Relaxed structures from a DFT study of an adlayer of acac on Cu(111)

They can include metastable forms and reference structures, such as a clean host or a free molecule. Learned potentials proposed many of the starting structures, and made any amorphous part.

A slab (C5Cu64H7O2), relaxed in rev-vdW-DF2 with the first 32 atoms held:
78
Lattice="10.2041 0 0 -5.102 8.837 0 0 0 27.5" pbc="T T F"
Cu 1.276 0.736 6
Cu 3.826 0.736 6
Cu 6.378 0.736 6
Cu 8.929 0.736 6
Cu 0 2.946 6
Cu 2.551 2.946 6
Cu 5.102 2.946 6
Cu 7.653 2.946 6
Cu -1.276 5.155 6
Cu 1.275 5.155 6
Cu 3.826 5.155 6
Cu 6.378 5.155 6
Cu -2.551 7.364 6
Cu 0 7.364 6
Cu 2.551 7.364 6
Cu 5.102 7.364 6
Cu 0 0 8.083
Cu 2.551 0 8.083
Cu 5.102 0 8.083
Cu 7.653 0 8.083
Cu -1.276 2.209 8.083
Cu 1.275 2.209 8.083
Cu 3.826 2.209 8.083
Cu 6.378 2.209 8.083
Cu -2.551 4.418 8.083
Cu 0 4.418 8.083
Cu 2.551 4.418 8.083
Cu 5.102 4.418 8.083
Cu -3.827 6.628 8.083
Cu -1.276 6.628 8.083
Cu 1.276 6.628 8.083
Cu 3.826 6.628 8.083
Cu -0.027 1.487 10.147
Cu 7.622 1.491 10.133
Cu -1.307 3.691 10.134
Cu 1.245 3.697 10.142
Cu 3.802 3.696 10.141
Cu -0.025 5.906 10.133
Cu 2.522 5.911 10.142
Cu 1.252 8.123 10.134
Cu 3.802 8.117 10.148
Cu 2.529 1.481 10.165
Cu 5.061 1.478 10.164
Cu 6.352 3.715 10.163
Cu -2.586 5.917 10.177
Cu 5.084 5.907 10.165
Cu -3.846 8.112 10.169
Cu -1.315 8.118 10.177
Cu 1.192 0.794 12.191
Cu 6.366 0.752 12.206
Cu 8.877 0.767 12.215
Cu 7.633 2.949 12.206
Cu -0.035 2.969 12.215
Cu 2.513 2.992 12.19
Cu 5.071 2.964 12.199
Cu -1.263 5.141 12.174
Cu 1.249 5.17 12.219
Cu 3.767 5.165 12.189
Cu -2.537 7.357 12.226
Cu 0.019 7.36 12.173
Cu 2.514 7.383 12.215
Cu 5.011 7.41 12.194
Cu 3.854 0.806 12.26
Cu 6.332 5.097 12.258
O 6.459 6.466 13.834
O -2.346 8.835 13.84
C -3.518 6.478 15.106
C -2.243 8.624 15.11
H 4.722 0.74 15.496
H 6.721 4.385 15.49
H 3.315 1.793 15.678
H 5.129 5.132 15.672
C -2.833 7.521 15.749
C 3.687 0.776 15.876
C 6.202 5.281 15.871
H -2.695 7.437 16.827
H 6.373 5.371 16.95
H 3.688 0.582 16.955

A slab (C5Cu64H7O2), relaxed in rev-vdW-DF2 with the first 32 atoms held:
78
Lattice="10.2041 0 0 -5.102 8.837 0 0 0 27.5" pbc="T T F"
Cu 1.276 0.736 6
Cu 3.826 0.736 6
Cu 6.378 0.736 6
Cu 8.929 0.736 6
Cu 0 2.946 6
Cu 2.551 2.946 6
Cu 5.102 2.946 6
Cu 7.653 2.946 6
Cu -1.276 5.155 6
Cu 1.275 5.155 6
Cu 3.826 5.155 6
Cu 6.378 5.155 6
Cu -2.551 7.364 6
Cu 0 7.364 6
Cu 2.551 7.364 6
Cu 5.102 7.364 6
Cu 0 0 8.083
Cu 2.551 0 8.083
Cu 5.102 0 8.083
Cu 7.653 0 8.083
Cu -1.276 2.209 8.083
Cu 1.275 2.209 8.083
Cu 3.826 2.209 8.083
Cu 6.378 2.209 8.083
Cu -2.551 4.418 8.083
Cu 0 4.418 8.083
Cu 2.551 4.418 8.083
Cu 5.102 4.418 8.083
Cu -3.827 6.628 8.083
Cu -1.276 6.628 8.083
Cu 1.276 6.628 8.083
Cu 3.826 6.628 8.083
Cu -0.032 1.489 10.141
Cu 2.521 1.488 10.134
Cu -1.301 3.702 10.128
Cu 1.246 3.703 10.136
Cu -2.575 5.908 10.13
Cu -0.023 5.911 10.134
Cu -3.856 8.115 10.142
Cu -1.3 8.113 10.137
Cu 3.796 8.114 10.141
Cu 5.076 1.499 10.191
Cu 7.611 1.48 10.158
Cu 3.807 3.696 10.189
Cu 6.33 3.688 10.157
Cu 2.537 5.896 10.169
Cu 5.059 5.9 10.158
Cu 1.243 8.137 10.17
Cu 7.663 2.99 12.15
Cu 1.218 0.745 12.215
Cu 3.732 0.715 12.165
Cu 8.908 0.751 12.197
Cu 2.453 2.93 12.165
Cu -0.044 2.964 12.21
Cu -1.303 5.178 12.207
Cu 1.22 5.172 12.197
Cu 6.384 5.202 12.151
Cu -2.592 7.377 12.207
Cu -0.048 7.367 12.195
Cu 2.516 7.383 12.206
Cu 5.071 7.397 12.196
Cu 6.371 0.712 12.289
Cu 5.055 2.959 12.266
Cu 3.77 5.219 12.289
O 5.736 1.75 13.963
O 4.33 4.143 13.971
H 8.167 1.328 15.084
C 6.222 2.189 15.074
C 4.96 4.351 15.076
H 5.177 6.467 15.079
C 5.842 3.416 15.646
C 7.27 1.335 15.729
C 4.741 5.686 15.729
H 6.914 0.296 15.79
H 3.662 5.894 15.792
H 6.312 3.689 16.59
H 7.549 1.697 16.726
H 5.197 5.752 16.724

A slab (C5Cu64H7O2), relaxed in rev-vdW-DF2 with the first 32 atoms held:
78
Lattice="10.2041 0 0 -5.102 8.837 0 0 0 27.5" pbc="T T F"
Cu 1.276 0.736 6
Cu 3.826 0.736 6
Cu 6.378 0.736 6
Cu 8.929 0.736 6
Cu 0 2.946 6
Cu 2.551 2.946 6
Cu 5.102 2.946 6
Cu 7.653 2.946 6
Cu -1.276 5.155 6
Cu 1.275 5.155 6
Cu 3.826 5.155 6
Cu 6.378 5.155 6
Cu -2.551 7.364 6
Cu 0 7.364 6
Cu 2.551 7.364 6
Cu 5.102 7.364 6
Cu 0 0 8.083
Cu 2.551 0 8.083
Cu 5.102 0 8.083
Cu 7.653 0 8.083
Cu -1.276 2.209 8.083
Cu 1.275 2.209 8.083
Cu 3.826 2.209 8.083
Cu 6.378 2.209 8.083
Cu -2.551 4.418 8.083
Cu 0 4.418 8.083
Cu 2.551 4.418 8.083
Cu 5.102 4.418 8.083
Cu -3.827 6.628 8.083
Cu -1.276 6.628 8.083
Cu 1.276 6.628 8.083
Cu 3.826 6.628 8.083
Cu -0.03 1.488 10.134
Cu 7.621 1.489 10.141
Cu -1.305 3.704 10.136
Cu 6.353 3.703 10.128
Cu -2.574 5.911 10.134
Cu 5.078 5.909 10.13
Cu -3.851 8.113 10.137
Cu 1.245 8.114 10.141
Cu 3.797 8.115 10.142
Cu 2.525 1.5 10.191
Cu 5.06 1.48 10.158
Cu 1.256 3.696 10.189
Cu 3.78 3.688 10.156
Cu -0.013 5.896 10.169
Cu 2.508 5.901 10.158
Cu -1.308 8.138 10.171
Cu 5.113 2.99 12.149
Cu 1.181 0.716 12.165
Cu 8.872 0.746 12.215
Cu 6.358 0.751 12.196
Cu -0.097 2.931 12.164
Cu 7.61 2.964 12.21
Cu -1.331 5.172 12.197
Cu 3.834 5.203 12.15
Cu 6.351 5.178 12.207
Cu -2.598 7.367 12.195
Cu -0.035 7.383 12.206
Cu 2.52 7.397 12.195
Cu 5.061 7.377 12.207
Cu 3.821 0.713 12.289
Cu 2.504 2.959 12.267
Cu 1.219 5.22 12.288
O 3.197 1.757 13.964
O 1.792 4.151 13.97
H 5.635 1.337 15.073
C 3.691 2.201 15.069
C 2.43 4.364 15.07
H 2.646 6.48 15.065
C 3.317 3.432 15.637
C 4.741 1.349 15.722
C 2.214 5.701 15.719
H 4.384 0.31 15.789
H 1.135 5.908 15.789
H 3.793 3.71 16.576
H 5.025 1.714 16.716
H 2.676 5.771 16.711

A slab (C5Cu64H7O2), relaxed in rev-vdW-DF2 with the first 32 atoms held:
78
Lattice="10.2041 0 0 -5.102 8.837 0 0 0 27.5" pbc="T T F"
Cu 1.276 0.736 6
Cu 3.826 0.736 6
Cu 6.378 0.736 6
Cu 8.929 0.736 6
Cu 0 2.946 6
Cu 2.551 2.946 6
Cu 5.102 2.946 6
Cu 7.653 2.946 6
Cu -1.276 5.155 6
Cu 1.275 5.155 6
Cu 3.826 5.155 6
Cu 6.378 5.155 6
Cu -2.551 7.364 6
Cu 0 7.364 6
Cu 2.551 7.364 6
Cu 5.102 7.364 6
Cu 0 0 8.083
Cu 2.551 0 8.083
Cu 5.102 0 8.083
Cu 7.653 0 8.083
Cu -1.276 2.209 8.083
Cu 1.275 2.209 8.083
Cu 3.826 2.209 8.083
Cu 6.378 2.209 8.083
Cu -2.551 4.418 8.083
Cu 0 4.418 8.083
Cu 2.551 4.418 8.083
Cu 5.102 4.418 8.083
Cu -3.827 6.628 8.083
Cu -1.276 6.628 8.083
Cu 1.276 6.628 8.083
Cu 3.826 6.628 8.083
Cu 5.076 1.492 10.132
Cu 7.622 1.494 10.131
Cu 3.801 3.699 10.133
Cu 6.354 3.701 10.132
Cu -0.032 5.904 10.142
Cu 2.519 5.903 10.144
Cu 5.078 5.902 10.132
Cu 1.241 8.115 10.143
Cu 3.794 8.113 10.127
Cu -0.016 1.486 10.184
Cu 2.508 1.48 10.164
Cu -1.29 3.687 10.168
Cu 1.233 3.688 10.166
Cu -2.584 5.927 10.169
Cu -3.851 8.13 10.185
Cu -1.319 8.11 10.166
Cu 8.836 0.721 12.15
Cu 3.843 0.781 12.164
Cu 6.339 0.754 12.21
Cu 2.563 2.997 12.165
Cu 5.078 2.969 12.207
Cu 7.593 2.96 12.195
Cu -1.313 5.171 12.205
Cu 1.241 5.185 12.198
Cu 3.787 5.171 12.207
Cu 6.326 5.154 12.193
Cu 5.011 7.346 12.15
Cu -0.023 7.376 12.199
Cu 2.498 7.375 12.214
Cu 1.24 0.752 12.265
Cu -0.075 2.999 12.289
Cu -2.576 7.329 12.291
O 0.568 1.953 13.96
O -3.126 8.399 13.974
C 0.082 1.515 15.072
H 8.344 2.383 15.081
H 6.211 6.073 15.07
C -3.762 8.187 15.075
C 0.458 0.287 15.644
C -0.964 2.371 15.727
C -3.554 6.849 15.724
H -0.605 3.41 15.789
H -2.476 6.634 15.79
H 10.189 0.014 16.586
H 8.959 2.01 16.723
H 6.191 6.783 16.717

A slab (C5Cu64H7O2), relaxed in rev-vdW-DF2 with the first 32 atoms held:
78
Lattice="10.2041 0 0 -5.102 8.837 0 0 0 27.5" pbc="T T F"
Cu 1.276 0.736 6
Cu 3.826 0.736 6
Cu 6.378 0.736 6
Cu 8.929 0.736 6
Cu 0 2.946 6
Cu 2.551 2.946 6
Cu 5.102 2.946 6
Cu 7.653 2.946 6
Cu -1.276 5.155 6
Cu 1.275 5.155 6
Cu 3.826 5.155 6
Cu 6.378 5.155 6
Cu -2.551 7.364 6
Cu 0 7.364 6
Cu 2.551 7.364 6
Cu 5.102 7.364 6
Cu 0 0 8.083
Cu 2.551 0 8.083
Cu 5.102 0 8.083
Cu 7.653 0 8.083
Cu -1.276 2.209 8.083
Cu 1.275 2.209 8.083
Cu 3.826 2.209 8.083
Cu 6.378 2.209 8.083
Cu -2.551 4.418 8.083
Cu 0 4.418 8.083
Cu 2.551 4.418 8.083
Cu 5.102 4.418 8.083
Cu -3.827 6.628 8.083
Cu -1.276 6.628 8.083
Cu 1.276 6.628 8.083
Cu 3.826 6.628 8.083
Cu -0.032 1.495 10.131
Cu -1.305 3.699 10.133
Cu 1.24 3.698 10.131
Cu 3.789 3.697 10.129
Cu 6.348 3.694 10.133
Cu -2.576 5.91 10.132
Cu 2.519 5.91 10.137
Cu 5.071 5.909 10.139
Cu -3.859 8.125 10.129
Cu 3.794 8.119 10.137
Cu 2.538 1.48 10.164
Cu 5.066 1.467 10.205
Cu 7.603 1.48 10.165
Cu -0.031 5.93 10.164
Cu -1.289 8.134 10.204
Cu 1.234 8.124 10.196
Cu 5.054 3.014 12.148
Cu -2.635 7.371 12.147
Cu 1.205 0.759 12.187
Cu 8.919 0.753 12.186
Cu -0.039 2.968 12.197
Cu 2.497 2.994 12.187
Cu 7.627 2.986 12.182
Cu -1.324 5.156 12.182
Cu 1.256 5.153 12.185
Cu 3.795 5.178 12.204
Cu 6.339 5.177 12.195
Cu 2.559 7.359 12.188
Cu 5.066 7.38 12.204
Cu 6.388 0.747 12.283
Cu 3.71 0.802 12.343
Cu -0.004 7.349 12.282
O 6.235 1.045 14.281
O -0.347 7.315 14.277
C 3.874 0.696 14.568
C 5.105 1.44 14.697
C -1.256 8.094 14.694
H 3.007 1.195 15.011
H 5.83 3.428 15.098
H -2.612 6.469 15.092
H 4.07 3.217 15.417
H -3.312 8.097 15.415
C 5.058 2.739 15.468
C -2.404 7.482 15.464
H 5.277 2.518 16.526
H -2.102 7.401 16.523

A slab (C10Cu64H14O4), relaxed in rev-vdW-DF2 with the first 32 atoms held:
92
Lattice="10.2041 0 0 -5.102 8.837 0 0 0 27.5" pbc="T T F"
Cu 1.276 0.736 6
Cu 3.826 0.736 6
Cu 6.378 0.736 6
Cu 8.929 0.736 6
Cu 0 2.946 6
Cu 2.551 2.946 6
Cu 5.102 2.946 6
Cu 7.653 2.946 6
Cu -1.276 5.155 6
Cu 1.275 5.155 6
Cu 3.826 5.155 6
Cu 6.378 5.155 6
Cu -2.551 7.364 6
Cu 0 7.364 6
Cu 2.551 7.364 6
Cu 5.102 7.364 6
Cu 0 0 8.083
Cu 2.551 0 8.083
Cu 5.102 0 8.083
Cu 7.653 0 8.083
Cu -1.276 2.209 8.083
Cu 1.275 2.209 8.083
Cu 3.826 2.209 8.083
Cu 6.378 2.209 8.083
Cu -2.551 4.418 8.083
Cu 0 4.418 8.083
Cu 2.551 4.418 8.083
Cu 5.102 4.418 8.083
Cu -3.827 6.628 8.083
Cu -1.276 6.628 8.083
Cu 1.276 6.628 8.083
Cu 3.826 6.628 8.083
Cu 5.067 1.478 10.143
Cu 7.632 1.491 10.124
Cu 6.361 3.695 10.113
Cu 5.081 5.904 10.109
Cu 1.254 8.115 10.125
Cu 3.801 8.118 10.125
Cu -0.007 1.473 10.154
Cu 2.518 1.482 10.211
Cu -1.303 3.722 10.156
Cu 1.261 3.691 10.188
Cu 3.78 3.679 10.15
Cu -2.559 5.926 10.172
Cu -0.02 5.889 10.19
Cu 2.505 5.896 10.153
Cu -3.835 8.11 10.168
Cu -1.311 8.127 10.188
Cu 5.118 2.987 12.141
Cu 6.314 5.147 12.141
Cu 3.82 5.185 12.147
Cu 5.016 7.343 12.142
Cu 8.857 0.743 12.197
Cu 6.379 0.755 12.192
Cu -0.091 2.926 12.17
Cu 7.605 2.945 12.193
Cu -2.577 7.359 12.25
Cu 0.029 7.413 12.169
Cu 2.526 7.394 12.195
Cu 1.149 0.746 12.251
Cu 3.878 0.757 12.255
Cu 2.5 2.975 12.262
Cu -1.314 5.123 12.28
Cu 1.254 5.202 12.287
O 3.305 1.948 13.925
O -3.347 8.417 13.904
O -1.719 6.148 14.035
O 1.667 4.223 14.073
H 2.668 6.601 15.002
H 9.643 0.097 15.136
H 5.689 1.493 15.059
C 3.752 2.385 15.051
H 7.54 3.801 15.082
C 2.396 4.497 15.095
C -2.391 5.907 15.104
C -3.738 8.021 15.065
C 3.343 3.599 15.632
C 0.357 0.066 15.75
C 4.799 1.533 15.714
C -2.191 4.557 15.737
C 2.23 5.864 15.701
C -3.303 6.825 15.664
H 4.427 0.5 15.801
H 0.744 1.097 15.788
H -1.118 4.313 15.772
H 1.161 6.111 15.788
H 3.843 3.897 16.553
H -3.754 6.559 16.62
H 5.09 1.91 16.703
H 7.571 4.486 16.739
H 2.726 5.962 16.676
H 5.212 8.559 16.762

A slab (C10Cu64H14O4), relaxed in rev-vdW-DF2 with the first 32 atoms held:
92
Lattice="10.2041 0 0 -5.102 8.837 0 0 0 27.5" pbc="T T F"
Cu 1.276 0.736 6
Cu 3.826 0.736 6
Cu 6.378 0.736 6
Cu 8.929 0.736 6
Cu 0 2.946 6
Cu 2.551 2.946 6
Cu 5.102 2.946 6
Cu 7.653 2.946 6
Cu -1.276 5.155 6
Cu 1.275 5.155 6
Cu 3.826 5.155 6
Cu 6.378 5.155 6
Cu -2.551 7.364 6
Cu 0 7.364 6
Cu 2.551 7.364 6
Cu 5.102 7.364 6
Cu 0 0 8.083
Cu 2.551 0 8.083
Cu 5.102 0 8.083
Cu 7.653 0 8.083
Cu -1.276 2.209 8.083
Cu 1.275 2.209 8.083
Cu 3.826 2.209 8.083
Cu 6.378 2.209 8.083
Cu -2.551 4.418 8.083
Cu 0 4.418 8.083
Cu 2.551 4.418 8.083
Cu 5.102 4.418 8.083
Cu -3.827 6.628 8.083
Cu -1.276 6.628 8.083
Cu 1.276 6.628 8.083
Cu 3.826 6.628 8.083
Cu -0.023 1.497 10.123
Cu 2.534 1.487 10.142
Cu 1.249 3.699 10.132
Cu 3.808 3.689 10.148
Cu 2.528 5.893 10.134
Cu -3.841 8.112 10.13
Cu 3.804 8.113 10.116
Cu 5.084 1.485 10.195
Cu 7.612 1.488 10.177
Cu -1.319 3.689 10.161
Cu 6.351 3.689 10.197
Cu -2.587 5.894 10.156
Cu -0.028 5.931 10.157
Cu 5.084 5.892 10.155
Cu -1.284 8.12 10.178
Cu 1.24 8.129 10.176
Cu 2.575 7.359 12.141
Cu 1.222 0.741 12.179
Cu 3.732 0.697 12.21
Cu 8.955 0.724 12.15
Cu -0.017 2.959 12.196
Cu 2.454 2.987 12.18
Cu 5.071 2.964 12.191
Cu -1.284 5.172 12.206
Cu 1.238 5.167 12.194
Cu 3.751 5.197 12.192
Cu 6.411 5.226 12.248
Cu -2.587 7.376 12.193
Cu 5.088 7.401 12.178
Cu 6.397 0.723 12.265
Cu 7.696 2.976 12.275
Cu -0.024 7.333 12.304
O 3.845 2.096 13.778
O 5.148 4.522 13.802
O 7.037 1.985 14.008
O 0.608 8.365 14.041
H -0.71 2.508 14.995
H 1.687 6.043 14.969
C 7.605 1.527 15.067
C 3.845 2.225 15.061
C 5.053 4.411 15.085
C 1.342 8.141 15.074
H 2.15 1.024 15.524
H 3.693 0.161 15.555
C 7.324 0.261 15.616
H 6.742 5.616 15.585
H 5.198 6.47 15.621
C 8.649 2.405 15.701
C 4.4 3.34 15.715
C 1.253 6.769 15.683
C 3.206 1.109 15.833
H -1.963 3.417 15.85
H 0.197 6.483 15.812
C 5.685 5.515 15.883
H 2.773 8.813 16.512
H 1.784 6.692 16.64
H 9.019 2.008 16.654
H 4.362 3.348 16.805
H 3.262 1.257 16.919
H 5.617 5.351 16.966

A slab (C10Cu64H14O4), relaxed in rev-vdW-DF2 with the first 32 atoms held:
92
Lattice="10.2041 0 0 -5.102 8.837 0 0 0 27.5" pbc="T T F"
Cu 1.276 0.736 6
Cu 3.826 0.736 6
Cu 6.378 0.736 6
Cu 8.929 0.736 6
Cu 0 2.946 6
Cu 2.551 2.946 6
Cu 5.102 2.946 6
Cu 7.653 2.946 6
Cu -1.276 5.155 6
Cu 1.275 5.155 6
Cu 3.826 5.155 6
Cu 6.378 5.155 6
Cu -2.551 7.364 6
Cu 0 7.364 6
Cu 2.551 7.364 6
Cu 5.102 7.364 6
Cu 0 0 8.083
Cu 2.551 0 8.083
Cu 5.102 0 8.083
Cu 7.653 0 8.083
Cu -1.276 2.209 8.083
Cu 1.275 2.209 8.083
Cu 3.826 2.209 8.083
Cu 6.378 2.209 8.083
Cu -2.551 4.418 8.083
Cu 0 4.418 8.083
Cu 2.551 4.418 8.083
Cu 5.102 4.418 8.083
Cu -3.827 6.628 8.083
Cu -1.276 6.628 8.083
Cu 1.276 6.628 8.083
Cu 3.826 6.628 8.083
Cu -0.023 1.495 10.123
Cu 2.527 1.489 10.121
Cu 1.243 3.706 10.123
Cu 3.805 3.695 10.14
Cu 2.529 5.899 10.132
Cu 3.813 8.108 10.122
Cu 5.093 1.492 10.179
Cu 7.61 1.484 10.174
Cu -1.318 3.685 10.159
Cu 6.357 3.695 10.2
Cu -2.586 5.905 10.173
Cu -0.018 5.935 10.158
Cu 5.09 5.893 10.16
Cu -3.838 8.108 10.153
Cu -1.296 8.097 10.183
Cu 1.237 8.139 10.175
Cu 8.953 0.73 12.142
Cu 2.557 7.369 12.141
Cu 1.246 0.782 12.181
Cu 3.75 0.777 12.16
Cu 4.997 2.921 12.207
Cu -0.002 2.961 12.198
Cu 2.478 2.959 12.177
Cu -1.251 5.158 12.178
Cu 1.253 5.159 12.196
Cu 3.743 5.191 12.188
Cu 6.404 5.154 12.224
Cu -2.529 7.427 12.245
Cu 5.05 7.403 12.185
Cu 6.356 0.746 12.291
Cu 7.704 2.962 12.269
Cu -0.006 7.349 12.309
O 5.102 4.32 13.792
O -3.694 6.681 13.846
O 7.072 1.957 14.012
O 0.573 8.357 14.108
H -0.639 2.458 14.932
H 1.713 6.014 14.902
C 7.676 1.477 15.046
C 5.168 4.396 15.08
C -3.73 6.527 15.125
C 1.377 8.107 15.078
H 4.937 2.32 15.512
C 7.408 0.205 15.582
H 3.438 3.256 15.571
H -1.974 7.657 15.568
C 8.739 2.347 15.659
C 5.812 5.452 15.747
C 1.33 6.72 15.664
H -3.484 8.553 15.739
C 4.509 3.281 15.838
H -1.871 3.357 15.829
H 0.287 6.428 15.865
C -3.013 7.574 15.929
H 2.903 8.733 16.441
H -1.07 1.938 16.598
H 1.932 6.622 16.576
H 5.825 5.421 16.837
H 4.613 3.389 16.925
H -3.021 7.365 17.006

A slab (C10Cu64H14O4), relaxed in rev-vdW-DF2 with the first 32 atoms held:
92
Lattice="10.2041 0 0 -5.102 8.837 0 0 0 27.5" pbc="T T F"
Cu 1.276 0.736 6
Cu 3.826 0.736 6
Cu 6.378 0.736 6
Cu 8.929 0.736 6
Cu 0 2.946 6
Cu 2.551 2.946 6
Cu 5.102 2.946 6
Cu 7.653 2.946 6
Cu -1.276 5.155 6
Cu 1.275 5.155 6
Cu 3.826 5.155 6
Cu 6.378 5.155 6
Cu -2.551 7.364 6
Cu 0 7.364 6
Cu 2.551 7.364 6
Cu 5.102 7.364 6
Cu 0 0 8.083
Cu 2.551 0 8.083
Cu 5.102 0 8.083
Cu 7.653 0 8.083
Cu -1.276 2.209 8.083
Cu 1.275 2.209 8.083
Cu 3.826 2.209 8.083
Cu 6.378 2.209 8.083
Cu -2.551 4.418 8.083
Cu 0 4.418 8.083
Cu 2.551 4.418 8.083
Cu 5.102 4.418 8.083
Cu -3.827 6.628 8.083
Cu -1.276 6.628 8.083
Cu 1.276 6.628 8.083
Cu 3.826 6.628 8.083
Cu 7.639 1.483 10.14
Cu -1.291 3.702 10.139
Cu 1.238 3.694 10.139
Cu 3.824 3.687 10.146
Cu -0.025 5.909 10.123
Cu 2.524 5.922 10.138
Cu -3.849 8.116 10.131
Cu 1.253 8.109 10.141
Cu -0.036 1.494 10.169
Cu 2.545 1.484 10.151
Cu 5.081 1.496 10.193
Cu 6.347 3.694 10.191
Cu -2.598 5.899 10.163
Cu 5.091 5.896 10.151
Cu -1.302 8.142 10.164
Cu 3.792 8.125 10.169
Cu 6.364 0.733 12.141
Cu 7.651 2.967 12.135
Cu 1.274 0.741 12.178
Cu 8.967 0.717 12.234
Cu 0.033 3.015 12.242
Cu 2.504 2.987 12.153
Cu -1.29 5.21 12.166
Cu 1.242 5.181 12.194
Cu 3.772 5.183 12.153
Cu 2.514 7.311 12.244
Cu -2.58 7.388 12.212
Cu -0.05 7.359 12.169
Cu 5.1 7.372 12.177
Cu 3.78 0.729 12.301
Cu 5.072 2.97 12.277
Cu 6.366 5.21 12.298
O 7.482 0.001 13.832
O -1.333 2.372 13.814
O 4.478 1.725 14.049
O 5.888 4.146 14.06
H 1.957 1.379 14.986
H 4.883 6.505 14.966
C 7.263 0.289 15.072
C 3.91 2.223 15.092
C 8.524 2.441 15.057
C 5.162 4.397 15.091
H -1.609 4.552 15.29
H 0.369 8.011 15.322
C 4.244 3.479 15.635
C 2.799 1.413 15.704
C 7.75 1.454 15.688
H -0.112 3.724 15.738
C 5.291 5.773 15.689
H 3.128 0.372 15.847
C -1.211 3.658 15.801
H 6.354 6.027 15.822
H 1.833 7.147 15.809
C 1.337 8.131 15.837
H 3.695 3.795 16.523
H 4.758 5.875 16.644
H 7.498 1.61 16.736
H 2.444 1.827 16.656
H -1.526 3.661 16.852
H 1.168 8.432 16.879

A slab (C15Cu64H21O6), relaxed in rev-vdW-DF2 with the first 32 atoms held:
106
Lattice="10.2041 0 0 -5.102 8.837 0 0 0 27.5" pbc="T T F"
Cu 1.276 0.736 6
Cu 3.826 0.736 6
Cu 6.378 0.736 6
Cu 8.929 0.736 6
Cu 0 2.946 6
Cu 2.551 2.946 6
Cu 5.102 2.946 6
Cu 7.653 2.946 6
Cu -1.276 5.155 6
Cu 1.275 5.155 6
Cu 3.826 5.155 6
Cu 6.378 5.155 6
Cu -2.551 7.364 6
Cu 0 7.364 6
Cu 2.551 7.364 6
Cu 5.102 7.364 6
Cu 0 0 8.083
Cu 2.551 0 8.083
Cu 5.102 0 8.083
Cu 7.653 0 8.083
Cu -1.276 2.209 8.083
Cu 1.275 2.209 8.083
Cu 3.826 2.209 8.083
Cu 6.378 2.209 8.083
Cu -2.551 4.418 8.083
Cu 0 4.418 8.083
Cu 2.551 4.418 8.083
Cu 5.102 4.418 8.083
Cu -3.827 6.628 8.083
Cu -1.276 6.628 8.083
Cu 1.276 6.628 8.083
Cu 3.826 6.628 8.083
Cu 2.533 1.488 10.126
Cu -1.302 3.69 10.141
Cu 1.275 3.691 10.113
Cu -0.036 5.886 10.145
Cu -1.315 8.11 10.143
Cu 1.249 8.116 10.113
Cu -0.041 1.462 10.169
Cu 5.095 1.501 10.175
Cu 7.644 1.473 10.205
Cu 3.835 3.704 10.202
Cu 6.352 3.686 10.178
Cu -2.571 5.891 10.175
Cu 2.546 5.91 10.15
Cu 5.074 5.899 10.153
Cu -3.846 8.101 10.151
Cu 3.805 8.129 10.175
Cu 0.044 2.97 12.125
Cu 2.482 7.346 12.148
Cu -0.044 7.357 12.143
Cu 6.283 0.737 12.2
Cu 1.309 0.773 12.18
Cu 3.791 0.751 12.187
Cu 7.649 2.933 12.189
Cu 2.531 2.95 12.186
Cu 1.251 5.149 12.155
Cu 6.313 5.144 12.164
Cu -1.231 5.172 12.245
Cu -2.522 7.413 12.231
Cu 5.042 7.41 12.159
Cu 5.079 2.927 12.348
Cu 3.78 5.151 12.271
Cu 9.003 0.796 12.373
O -3.862 6.704 13.703
O 2.412 8.777 13.73
O -2.142 4.159 13.834
O 3.693 5.665 14.222
O -0.165 0.912 14.414
O 5.473 3.015 14.381
H 1.054 6.777 14.87
H 0.213 3.441 15.005
C -1.893 3.763 15.05
C -3.771 6.588 15
H -1.649 6.697 15.032
C 2.344 8.452 14.995
H 0.215 8.322 15.067
H -0.253 5.103 15.382
C 4.173 5.559 15.389
C 1.089 7.743 15.404
H -2.461 8.214 15.412
C 6.05 2.733 15.468
C 9.689 0.54 15.567
C -0.514 4.052 15.571
C -2.5 7.125 15.585
C 7.381 3.086 15.829
C 5.449 6.022 15.801
C 3.359 8.727 15.891
H 4.347 1.553 16.064
H 2.961 3.932 16.054
H 1.345 1.298 16.353
C 3.263 4.926 16.42
C 5.237 2.003 16.525
H 2.347 5.526 16.515
H 1.027 7.57 16.488
H -0.413 3.835 16.643
C 0.429 0.821 16.722
H -2.397 6.917 16.659
H 7.706 2.783 16.825
H 5.686 5.926 16.861
H 3.21 8.43 16.931
H 5.834 1.231 17.03
H -4.421 8.724 17.248
H 4.906 2.718 17.295
H 3.732 4.831 17.409
H -0.056 1.485 17.455
